Relaxed structures from a DFT study of interstitial H in amorphous In-Ga-Zn oxide (In:Ga:Zn = 1:1:2)

They can include metastable forms and reference structures, such as a clean host or a free molecule. Learned potentials proposed many of the starting structures, and made any amorphous part.

A periodic cell (Ga18HIn18O90Zn36, charge +1), relaxed in r2SCAN:
163
Lattice="12.7859 0 0 0 12.7859 0 0 0 12.7859" pbc="T T T"
O 5.91 6.332 0.037
O 11.028 7.516 0.023
Ga 12.681 8.365 0.148
In 4.873 10.243 0.189
H 2.576 6.756 0.266
Zn 11.129 11.426 0.287
O 2.84 5.831 0.431
O 12.693 10.195 0.472
In 11.503 2.236 0.575
Zn 8.492 3.097 0.608
O 4.902 12.313 0.557
Zn 7.281 7.653 0.749
O 6.873 9.652 0.691
O 9.679 10.202 0.727
In 10.403 5.53 0.916
O 6.648 2.606 0.972
O 7.963 12.577 1.019
O 1.462 12.681 1.216
O 11.188 0.276 1.343
In 0.841 5.288 1.261
O 0.795 7.425 1.423
Ga 1.309 10.871 1.431
Zn 6.33 0.678 1.54
O 3.084 10.322 1.483
Ga 8.123 10.831 1.485
O 10.101 3.443 1.615
Zn 10.076 8.563 1.632
O 8.94 6.984 1.653
In 4.605 6.479 1.776
O 0.325 2.579 1.952
O 4.695 4.57 2.5
O 11.812 5.545 2.478
Zn 4.131 11.908 2.466
O 6.342 7.327 2.59
Zn 6.286 3.517 2.857
In 1.461 1.063 2.974
Ga 10.93 0.341 3.116
O 1.653 4.676 3.071
Zn 12.431 7.246 3.127
O 3.224 2.14 3.194
Zn 7.985 6.247 3.207
O 3.26 7.329 3.197
O 11.178 8.671 3.203
O 0.988 10.268 3.158
O 5.588 0.232 3.288
Zn 12.448 3.767 3.305
O 7.929 4.373 3.318
O 8.044 10.231 3.256
In 3.026 9.365 3.435
O 5.015 10.189 3.438
Zn 9.585 3.456 3.52
Ga 3.331 3.909 3.5
O 9.518 1.399 3.63
Ga 12.131 10.045 3.927
O 10.799 11.423 3.914
O 2.839 12.465 3.923
O 12.425 0.931 4.081
In 6.44 8.747 4.073
Zn 2.119 6.206 4.298
Ga 4.324 1.175 4.495
O 5.537 2.725 4.566
O 11.12 3.864 4.649
Ga 9.134 10.824 4.579
Zn 6.07 11.583 4.703
O 8.087 7.366 4.838
O 0.343 6.66 4.913
O 3.187 4.742 5.205
Ga 8.875 1.135 5.297
Zn 11.558 5.5 5.532
O 2.922 9.664 5.501
O 8.231 12.236 5.481
O 12.555 9.626 5.668
O 6.779 9.979 5.73
Zn 2.997 11.599 5.695
O 5.152 7.473 5.826
O 4.859 12.532 5.847
Ga 12.164 1.128 5.87
O 8.074 2.645 5.942
O 3.327 1.778 6.021
Zn 9.381 8.092 6.138
O 9.703 10.014 6.143
Ga 6.303 3.157 6.15
Zn 7.045 6.538 6.226
Zn 4.499 5.677 6.292
O 10.382 1.377 6.457
In 0.375 7.907 6.625
Ga 3.797 8.525 6.619
O 11.003 7.17 6.662
O 0.54 2.256 6.758
O 6.32 4.9 6.769
O 12.719 12.457 6.799
In 2.525 3.443 6.877
Zn 9.501 3.42 6.879
O 2.372 7.468 7.148
In 11.621 10.775 7.087
O 10.914 4.555 7.229
Zn 8.477 11.328 7.288
Ga 6.56 9.256 7.401
In 4.312 0.715 7.643
O 7.759 7.812 7.585
O 2.636 11.963 7.618
O 1.03 4.729 7.663
O 5.713 2.4 7.772
Zn 1.271 0.706 7.94
O 3.801 4.91 7.992
O 4.82 9.218 7.995
In 12.349 3.376 8.237
O 10.211 11.566 8.372
In 9.975 0.848 8.523
O 0.294 9.937 8.492
O 7.927 0.291 8.559
O 2.771 2.017 8.608
In 11.005 6.174 8.575
O 7.348 10.431 8.57
O 0.076 7.174 8.74
O 9.126 2.804 8.777
In 2.145 6.074 8.752
Ga 1.716 11.068 8.987
Zn 5.38 4.771 9.107
O 11.777 1.562 9.191
In 7.13 2.118 9.246
O 5.146 12.464 9.305
Zn 7.799 7.266 9.438
Zn 4.568 10.505 9.43
Ga 6.948 11.872 9.721
Ga 12.539 8.711 9.781
O 1.076 12.596 9.783
O 11.539 4.394 9.916
O 9.426 6.185 9.857
O 6.177 6.322 9.96
O 10.76 8.988 10.072
O 2.811 10.157 10.09
Zn 10.107 10.819 10.211
Ga 3.099 2.639 10.281
O 3.184 6.764 10.392
O 7.242 3.799 10.524
Ga 12.373 0.482 10.578
In 9.518 3.915 10.572
O 1.911 4.054 10.573
O 4.58 3.735 10.788
O 8.396 11.527 10.938
O 5.778 10.666 11.006
O 6.678 1.088 11.112
Zn 2.618 8.553 11.108
Zn 0.136 3.801 11.164
Zn 5.085 7.282 11.198
O 11.16 12.108 11.236
Zn 9.876 7.687 11.266
O 7.97 8.025 11.344
O 0.711 8.321 11.279
Zn 4.918 0.135 11.429
O 3.347 1.316 11.519
Zn 3.322 5.125 11.456
Zn 7.184 5.519 11.587
Zn 7.551 9.867 11.563
O 0.159 1.776 11.805
O 9.619 2.112 11.948
Zn 6.011 2.874 11.913
Zn 8.513 0.442 12.038
O 8.88 4.888 12.36
O 4.105 8.435 12.362
Zn 1.819 0.904 12.481
O 12.189 4.489 12.767

A periodic cell (Ga18HIn18O90Zn36, charge +1), relaxed in HSE06:
163
Lattice="12.7859 0 0 0 12.7859 0 0 0 12.7859" pbc="T T T"
O 12.222 4.512 0.002
O 5.913 6.336 0.049
O 11.032 7.523 0.013
Ga 12.678 8.379 0.127
H 2.64 6.782 0.25
In 4.867 10.231 0.207
Zn 11.138 11.421 0.294
O 2.862 5.854 0.429
O 12.71 10.199 0.475
In 11.498 2.211 0.599
Zn 8.501 3.11 0.606
O 4.902 12.285 0.586
Zn 7.284 7.657 0.749
O 6.871 9.655 0.684
O 9.684 10.199 0.737
In 10.42 5.534 0.904
O 6.657 2.59 0.971
O 7.961 12.565 1.015
In 0.853 5.354 1.246
O 1.487 12.665 1.238
O 11.189 0.264 1.365
O 0.791 7.457 1.412
Zn 6.333 0.661 1.55
O 3.084 10.298 1.496
Ga 8.129 10.825 1.478
Ga 1.317 10.858 1.452
O 10.121 3.452 1.604
O 8.947 6.98 1.641
Zn 10.087 8.558 1.635
In 4.623 6.456 1.798
O 0.294 2.534 1.982
O 4.684 4.558 2.512
O 11.818 5.572 2.46
Zn 4.121 11.913 2.473
O 6.34 7.336 2.592
Zn 6.282 3.507 2.861
In 1.454 1.05 2.984
O 1.649 4.686 3.032
Ga 10.951 0.338 3.136
Zn 12.432 7.264 3.124
O 3.201 2.139 3.213
Zn 7.991 6.253 3.201
O 3.259 7.322 3.18
O 11.183 8.684 3.21
O 0.993 10.249 3.171
O 5.579 0.234 3.297
Zn 12.435 3.795 3.271
O 7.929 4.377 3.28
O 8.058 10.242 3.255
In 3.046 9.35 3.434
O 5.024 10.178 3.431
Zn 9.578 3.453 3.507
Ga 3.306 3.904 3.49
O 9.541 1.396 3.641
Ga 12.136 10.048 3.94
O 10.806 11.421 3.926
O 2.834 12.472 3.929
In 6.473 8.77 4.049
O 12.442 0.903 4.112
Zn 2.111 6.199 4.285
Ga 4.319 1.18 4.5
O 5.547 2.708 4.568
O 11.111 3.888 4.628
Ga 9.139 10.834 4.585
Zn 6.043 11.582 4.702
O 8.083 7.381 4.828
O 0.341 6.666 4.913
O 3.155 4.728 5.197
Ga 8.893 1.142 5.302
Zn 11.541 5.505 5.528
O 2.945 9.668 5.483
O 8.256 12.246 5.488
O 12.542 9.627 5.685
O 6.775 9.983 5.718
Zn 2.993 11.601 5.699
O 5.126 7.463 5.818
O 4.846 12.543 5.847
Ga 12.177 1.132 5.891
O 8.094 2.655 5.93
O 3.337 1.796 6.035
Ga 6.322 3.153 6.14
Zn 9.37 8.1 6.143
O 9.706 10.02 6.145
Zn 7.012 6.576 6.215
Zn 4.504 5.648 6.251
O 10.394 1.391 6.465
In 0.345 7.902 6.615
Ga 3.796 8.526 6.609
O 6.319 4.904 6.695
O 10.985 7.154 6.661
O 0.541 2.26 6.786
O 12.708 12.463 6.823
In 2.533 3.443 6.899
Zn 9.516 3.417 6.892
O 2.345 7.503 7.141
In 11.62 10.786 7.094
O 10.942 4.547 7.24
Zn 8.486 11.337 7.291
Ga 6.556 9.278 7.393
In 4.324 0.73 7.633
O 7.738 7.827 7.581
O 2.628 11.972 7.619
O 1.057 4.705 7.724
O 5.742 2.405 7.768
Zn 1.288 0.712 7.949
O 3.8 4.927 7.974
O 4.82 9.22 7.981
In 12.356 3.376 8.26
O 10.214 11.585 8.365
In 9.981 0.861 8.518
O 0.272 9.954 8.5
O 7.947 0.317 8.564
O 2.801 2.014 8.617
In 11.006 6.161 8.573
O 7.331 10.458 8.558
In 2.162 6.111 8.713
O 0.056 7.183 8.72
O 9.127 2.813 8.786
Ga 1.7 11.077 8.979
Zn 5.325 4.771 9.142
O 11.763 1.573 9.212
In 7.138 2.13 9.247
O 5.159 12.463 9.255
Zn 7.792 7.249 9.429
Zn 4.562 10.528 9.405
Ga 6.951 11.907 9.705
O 9.433 6.189 9.841
Ga 12.525 8.715 9.77
O 1.064 12.599 9.786
O 11.533 4.382 9.931
O 6.179 6.294 9.971
O 2.805 10.149 10.045
O 10.756 8.996 10.072
Zn 10.102 10.83 10.203
Ga 3.108 2.593 10.306
O 3.166 6.735 10.385
Ga 12.362 0.478 10.582
O 7.264 3.765 10.566
In 9.525 3.899 10.585
O 1.908 3.966 10.645
O 4.577 3.711 10.791
O 8.383 11.524 10.923
O 5.737 10.726 11.02
O 6.67 1.061 11.084
Zn 2.614 8.556 11.074
Zn 0.118 3.775 11.191
Zn 5.083 7.262 11.209
O 11.161 12.099 11.241
Zn 9.863 7.7 11.258
O 7.955 8.043 11.318
O 0.703 8.334 11.261
Zn 4.928 0.074 11.437
O 3.357 1.263 11.527
Zn 3.279 5.094 11.456
Zn 7.505 9.88 11.544
Zn 7.188 5.507 11.594
O 0.139 1.747 11.834
Zn 6.01 2.836 11.914
Zn 8.501 0.435 12.034
O 9.622 2.108 11.957
O 4.102 8.457 12.321
O 8.906 4.897 12.351
Zn 1.814 0.891 12.493

A periodic cell (Ga18HIn18O90Zn36, charge +1), relaxed in r2SCAN:
163
Lattice="12.7859 0 0 0 12.7859 0 0 0 12.7859" pbc="T T T"
O 12.262 4.546 0.024
O 5.935 6.291 0
O 11.056 7.542 0.035
Ga 12.7 8.411 0.193
In 4.891 10.249 0.161
Zn 11.132 11.462 0.278
O 12.698 10.252 0.453
O 4.907 12.314 0.503
In 11.522 2.261 0.59
Zn 8.495 3.117 0.615
O 2.908 5.6 0.553
Zn 7.259 7.632 0.7
O 6.893 9.662 0.692
O 9.7 10.207 0.681
In 10.454 5.546 0.902
O 6.649 2.626 0.988
O 7.967 12.609 0.99
In 0.962 5.469 1.234
O 1.505 12.708 1.238
O 11.195 0.294 1.346
Ga 1.303 10.905 1.432
Ga 8.156 10.865 1.417
Zn 6.325 0.69 1.524
O 3.071 10.331 1.47
O 10.112 3.469 1.608
O 8.933 6.999 1.615
O 0.798 7.578 1.553
Zn 10.074 8.575 1.628
In 4.496 6.455 1.658
O 0.312 2.544 1.98
Zn 4.107 11.918 2.423
O 11.852 5.595 2.459
O 6.281 7.314 2.521
O 4.763 4.674 2.682
Zn 6.29 3.518 2.886
In 1.468 1.087 2.998
Ga 10.965 0.37 3.122
O 1.631 4.707 3.096
Zn 7.932 6.22 3.106
O 3.235 2.169 3.193
Zn 12.382 7.282 3.178
O 11.124 8.71 3.24
O 0.977 10.311 3.165
O 8.114 10.272 3.198
O 5.566 0.212 3.256
Zn 12.496 3.842 3.26
O 7.943 4.368 3.358
O 3.367 7.324 3.408
In 2.998 9.377 3.411
O 5.005 10.192 3.382
Zn 9.618 3.473 3.521
Ga 3.315 3.944 3.481
O 9.54 1.412 3.633
In 6.575 8.848 3.841
Ga 12.129 10.064 3.941
O 10.814 11.453 3.926
O 2.85 12.485 3.925
O 12.45 0.908 4.117
Zn 2.068 6.18 4.363
Ga 4.319 1.169 4.486
O 5.583 2.647 4.566
O 11.161 3.866 4.627
Ga 9.157 10.855 4.572
H 4.378 7.302 4.702
O 8.1 7.393 4.74
Zn 6.015 11.567 4.679
O 0.309 6.676 4.954
O 3.151 4.706 5.238
Ga 8.895 1.132 5.295
Zn 11.57 5.476 5.548
O 2.879 9.698 5.481
O 8.228 12.238 5.475
O 4.831 7.381 5.613
O 6.749 9.929 5.624
O 12.537 9.615 5.682
Zn 2.964 11.631 5.701
Ga 12.177 1.115 5.897
O 4.854 12.511 5.854
O 3.326 1.748 6.026
O 8.102 2.635 5.958
Ga 6.326 3.11 6.14
Zn 7.193 6.424 6.074
Zn 9.396 8.104 6.074
O 9.689 10.022 6.135
Zn 4.506 5.539 6.345
O 10.391 1.355 6.476
O 6.34 4.901 6.631
Ga 3.668 8.563 6.643
O 10.969 7.161 6.678
In 0.324 7.9 6.678
O 0.545 2.24 6.793
O 12.738 12.441 6.82
In 2.498 3.405 6.878
Zn 9.53 3.39 6.897
In 11.628 10.77 7.109
O 10.93 4.537 7.239
O 2.314 7.483 7.221
Ga 6.587 9.252 7.311
Zn 8.492 11.362 7.286
O 7.71 7.754 7.485
O 1.027 4.735 7.644
O 2.642 11.932 7.645
In 4.316 0.698 7.651
O 5.726 2.38 7.76
O 4.847 9.149 7.91
Zn 1.272 0.676 7.981
O 3.811 4.871 8.037
In 12.371 3.377 8.272
O 10.21 11.557 8.381
O 0.293 9.909 8.507
O 7.338 10.415 8.503
O 7.923 0.277 8.577
In 9.98 0.839 8.555
O 2.772 1.998 8.617
In 10.99 6.157 8.586
O 9.127 2.788 8.792
In 2.135 6.029 8.805
O 0.049 7.149 8.784
Ga 1.731 11.025 9.018
O 11.798 1.549 9.19
In 7.122 2.116 9.255
Zn 5.309 4.785 9.255
O 5.132 12.422 9.318
Zn 7.797 7.264 9.374
Zn 4.58 10.416 9.409
Ga 6.934 11.826 9.706
O 9.403 6.187 9.845
Ga 12.546 8.695 9.818
O 1.078 12.55 9.816
O 11.531 4.391 9.937
O 6.188 6.349 9.932
O 10.766 8.993 10.092
O 2.829 10.048 10.063
Zn 10.113 10.817 10.229
Ga 3.082 2.674 10.276
O 3.209 6.734 10.413
O 7.229 3.811 10.522
O 1.887 4.103 10.484
Ga 12.389 0.49 10.594
In 9.518 3.899 10.581
O 4.551 3.743 10.829
O 8.383 11.514 10.926
O 5.806 10.575 10.953
O 6.656 1.114 11.117
Zn 0.151 3.857 11.201
Zn 5.078 7.251 11.204
Zn 2.627 8.483 11.209
O 11.128 12.152 11.23
Zn 9.889 7.681 11.276
O 7.985 8.001 11.321
O 0.716 8.32 11.32
Zn 4.889 0.179 11.396
O 3.318 1.345 11.511
Zn 7.568 9.834 11.548
Zn 3.237 5.13 11.579
Zn 7.238 5.554 11.551
O 0.162 1.802 11.807
Zn 6.001 2.909 11.934
Zn 8.5 0.461 12.002
O 9.611 2.122 11.95
O 8.914 4.901 12.354
O 4.155 8.419 12.409
Zn 1.816 0.956 12.516

A periodic cell (Ga18HIn18O90Zn36, charge +1), relaxed in HSE06:
163
Lattice="12.7859 0 0 0 12.7859 0 0 0 12.7859" pbc="T T T"
O 12.299 4.582 0.034
O 5.941 6.297 0.009
O 11.058 7.548 0.024
Ga 12.704 8.411 0.171
In 4.892 10.248 0.178
Zn 11.149 11.448 0.285
O 12.72 10.244 0.459
O 4.898 12.297 0.523
In 11.514 2.225 0.606
Zn 8.506 3.132 0.617
O 2.928 5.625 0.554
Zn 7.263 7.639 0.703
O 6.894 9.668 0.687
O 9.708 10.206 0.697
In 10.478 5.55 0.888
O 6.66 2.609 0.985
O 7.963 12.595 0.99
In 0.982 5.497 1.226
O 1.528 12.689 1.254
O 11.202 0.276 1.368
Ga 8.165 10.859 1.417
Zn 6.325 0.674 1.533
O 0.795 7.582 1.532
O 3.077 10.31 1.487
Ga 1.313 10.888 1.453
O 10.141 3.471 1.593
O 8.941 6.997 1.604
Zn 10.089 8.569 1.63
In 4.516 6.426 1.68
O 0.291 2.513 1.992
O 11.852 5.61 2.448
Zn 4.088 11.929 2.425
O 6.278 7.322 2.526
O 4.75 4.652 2.692
Zn 6.29 3.507 2.889
In 1.462 1.078 3
Ga 10.983 0.362 3.141
O 1.63 4.711 3.071
Zn 7.943 6.227 3.102
O 3.214 2.164 3.208
Zn 12.483 3.857 3.229
Zn 12.391 7.287 3.166
O 11.137 8.714 3.244
O 0.985 10.286 3.178
O 8.124 10.281 3.203
O 5.551 0.211 3.261
O 7.951 4.367 3.3
O 3.37 7.32 3.405
In 3.019 9.366 3.416
O 5.016 10.177 3.378
Zn 9.619 3.467 3.504
Ga 3.295 3.935 3.481
O 9.561 1.405 3.641
In 6.598 8.86 3.827
O 10.825 11.448 3.939
O 2.838 12.49 3.929
Ga 12.136 10.06 3.956
O 12.464 0.897 4.136
Zn 2.063 6.174 4.352
Ga 4.314 1.172 4.49
O 5.59 2.632 4.569
O 11.155 3.879 4.611
Ga 9.163 10.865 4.58
H 4.373 7.306 4.715
O 8.089 7.399 4.737
Zn 5.974 11.552 4.673
O 0.309 6.678 4.954
O 3.117 4.688 5.234
Ga 8.911 1.141 5.298
Zn 11.556 5.477 5.542
O 2.902 9.702 5.471
O 8.26 12.25 5.488
O 4.806 7.371 5.626
O 6.742 9.929 5.616
O 12.527 9.613 5.701
Zn 2.955 11.634 5.705
Ga 12.186 1.123 5.91
O 8.119 2.649 5.94
O 4.839 12.522 5.852
O 3.336 1.768 6.037
Ga 6.342 3.105 6.132
Zn 7.16 6.462 6.088
Zn 9.39 8.11 6.071
O 9.693 10.023 6.136
Zn 4.499 5.51 6.309
O 10.401 1.373 6.482
O 6.33 4.9 6.573
Ga 3.659 8.566 6.648
O 10.952 7.142 6.674
In 0.296 7.89 6.669
O 0.544 2.244 6.818
O 12.726 12.449 6.832
In 2.496 3.403 6.898
Zn 9.539 3.388 6.912
In 11.631 10.78 7.114
O 10.949 4.532 7.25
O 2.285 7.511 7.225
Ga 6.577 9.275 7.308
Zn 8.499 11.367 7.291
O 7.687 7.772 7.489
In 4.323 0.715 7.639
O 2.631 11.945 7.643
O 1.04 4.716 7.694
O 5.754 2.383 7.756
O 4.842 9.155 7.904
Zn 1.285 0.684 7.985
O 3.798 4.886 8.017
In 12.369 3.377 8.29
O 10.215 11.576 8.372
In 9.983 0.851 8.544
O 0.273 9.93 8.519
O 7.316 10.444 8.495
O 7.941 0.302 8.583
O 2.796 2 8.622
In 10.987 6.146 8.585
O 9.127 2.796 8.799
In 2.141 6.053 8.779
O 0.025 7.159 8.765
Ga 1.715 11.039 9.011
O 11.78 1.56 9.208
In 7.129 2.128 9.258
Zn 5.252 4.798 9.27
O 5.139 12.433 9.27
Zn 7.791 7.253 9.374
Zn 4.577 10.452 9.391
Ga 6.937 11.864 9.698
O 9.41 6.195 9.833
Ga 12.533 8.7 9.808
O 1.069 12.562 9.814
O 11.524 4.38 9.949
O 6.193 6.316 9.942
O 2.825 10.057 10.024
O 10.764 9.003 10.094
Zn 10.115 10.832 10.22
Ga 3.088 2.643 10.295
O 3.198 6.711 10.401
O 1.889 4.048 10.531
Ga 12.38 0.49 10.595
O 7.262 3.77 10.572
In 9.527 3.878 10.597
O 4.555 3.721 10.828
O 8.381 11.516 10.912
O 5.78 10.659 10.966
O 6.649 1.084 11.089
Zn 0.14 3.841 11.221
Zn 5.083 7.235 11.211
Zn 2.63 8.491 11.164
O 11.144 12.138 11.238
Zn 9.874 7.697 11.268
O 7.968 8.026 11.296
O 0.715 8.33 11.3
Zn 4.892 0.129 11.394
O 3.324 1.309 11.515
Zn 7.528 9.854 11.532
Zn 3.212 5.111 11.582
Zn 7.239 5.533 11.559
O 0.146 1.781 11.829
Zn 6.002 2.87 11.934
Zn 8.488 0.453 12.004
O 9.617 2.112 11.96
O 8.943 4.909 12.348
O 4.166 8.462 12.344
Zn 1.812 0.943 12.524

A periodic cell (Ga18HIn18O90Zn36, charge +1), relaxed in r2SCAN:
163
Lattice="12.7859 0 0 0 12.7859 0 0 0 12.7859" pbc="T T T"
O 11.043 7.51 0.023
Ga 12.649 8.415 0.096
Zn 11.076 11.477 0.263
O 12.606 10.22 0.448
O 2.809 5.502 0.51
In 4.852 10.134 0.471
In 11.513 2.254 0.553
Zn 8.486 3.097 0.587
Zn 7.233 7.6 0.733
O 6.931 9.611 0.675
O 9.702 10.208 0.737
O 4.91 12.268 0.71
In 10.418 5.513 0.904
O 6.641 2.599 0.97
O 7.987 12.582 0.981
In 0.933 5.044 1.233
O 1.466 12.726 1.196
O 11.227 0.3 1.343
O 2.834 10.103 1.252
O 0.733 7.422 1.438
Ga 8.134 10.835 1.44
Ga 1.227 10.931 1.369
Zn 6.38 0.684 1.575
O 10.091 3.431 1.611
In 4.43 6.477 1.57
O 8.924 6.973 1.633
Zn 10.048 8.551 1.612
H 1.659 7.6 1.74
O 0.372 2.646 1.906
O 11.881 5.498 2.406
O 6.212 7.324 2.523
O 4.717 4.703 2.618
Zn 4.238 11.975 2.563
Zn 6.266 3.583 2.835
In 1.509 1.105 2.941
O 4.937 10.065 2.9
O 2.944 7.364 2.966
Ga 10.961 0.366 3.111
O 0.941 10.369 3.127
O 3.283 2.163 3.177
O 1.611 4.622 3.181
Zn 7.872 6.273 3.162
Zn 12.28 7.146 3.221
O 11.168 8.665 3.188
O 8.031 10.3 3.236
O 7.921 4.401 3.314
In 2.946 9.412 3.312
O 5.721 0.256 3.385
Zn 12.472 3.75 3.358
Zn 9.568 3.477 3.504
Ga 3.349 3.942 3.517
O 9.535 1.401 3.628
In 6.394 8.843 3.911
Ga 12.123 10.045 3.908
O 10.815 11.445 3.911
O 2.888 12.476 3.897
O 12.46 1 4.054
Zn 2.091 6.202 4.306
Ga 4.361 1.228 4.517
O 5.551 2.761 4.571
O 11.095 3.878 4.644
Ga 9.16 10.83 4.551
O 8.046 7.467 4.746
O 0.304 6.641 4.949
Zn 6.324 11.838 4.867
O 3.183 4.775 5.225
Ga 8.925 1.163 5.306
O 3.046 9.706 5.369
O 8.267 12.253 5.493
Zn 11.554 5.481 5.579
O 12.553 9.616 5.646
O 6.631 10.026 5.617
Zn 3.043 11.618 5.688
O 5.106 7.482 5.752
Ga 12.202 1.15 5.855
O 8.1 2.657 5.946
O 4.876 12.576 5.859
O 3.317 1.789 6.012
Ga 6.333 3.201 6.142
Zn 6.998 6.613 6.114
Zn 9.346 8.092 6.11
O 9.69 10.026 6.125
Zn 4.524 5.683 6.278
O 10.421 1.376 6.457
In 0.334 7.904 6.649
Ga 3.79 8.548 6.566
O 6.357 4.951 6.695
O 10.963 7.184 6.681
O 0.561 2.271 6.764
O 12.754 12.461 6.752
Zn 9.515 3.438 6.892
In 2.533 3.46 6.879
O 2.352 7.524 7.122
In 11.656 10.786 7.071
O 10.937 4.557 7.246
Ga 6.523 9.315 7.319
Zn 8.55 11.317 7.321
O 7.722 7.867 7.508
O 2.644 11.94 7.608
In 4.317 0.733 7.652
O 1.046 4.766 7.651
O 5.729 2.434 7.761
Zn 1.283 0.683 7.943
O 3.808 4.926 7.971
O 4.803 9.242 7.955
In 12.394 3.395 8.252
O 10.255 11.567 8.374
O 7.967 0.315 8.517
In 10.015 0.86 8.532
O 0.307 9.918 8.463
O 7.319 10.458 8.52
O 2.784 1.991 8.601
In 11 6.181 8.596
In 2.176 6.115 8.735
O 9.152 2.807 8.776
O 0.077 7.172 8.75
Ga 1.757 11.019 8.985
O 11.83 1.559 9.178
In 7.144 2.132 9.233
Zn 5.314 4.764 9.15
O 5.168 12.411 9.229
Zn 7.784 7.295 9.366
Zn 4.571 10.472 9.472
Ga 6.952 11.93 9.666
O 9.405 6.201 9.848
Ga 12.578 8.716 9.787
O 1.082 12.539 9.779
O 11.547 4.402 9.914
O 6.209 6.286 9.912
O 10.804 8.999 10.114
O 2.806 10.037 10.07
Zn 10.09 10.804 10.219
Ga 3.14 2.59 10.284
O 3.207 6.727 10.407
O 1.909 3.978 10.51
Ga 12.394 0.464 10.572
O 7.283 3.734 10.574
In 9.548 3.896 10.579
O 4.585 3.709 10.772
O 8.358 11.502 10.895
O 6.675 1.026 11.073
Zn 0.155 3.776 11.145
O 5.639 10.745 11.137
Zn 5.101 7.185 11.193
O 7.948 8.078 11.24
O 11.108 12.153 11.212
Zn 9.843 7.708 11.266
O 0.75 8.327 11.29
Zn 2.684 8.5 11.255
O 3.426 1.235 11.495
Zn 3.21 5.089 11.525
Zn 7.223 5.487 11.529
Zn 7.407 9.88 11.523
Zn 4.965 12.75 11.524
O 0.187 1.747 11.798
O 9.632 2.102 11.94
Zn 5.984 2.827 11.906
Zn 8.507 0.439 11.989
O 8.915 4.888 12.345
Zn 1.87 0.897 12.438
O 4.204 8.305 12.468
O 12.16 4.434 12.732
O 5.962 6.234 12.784
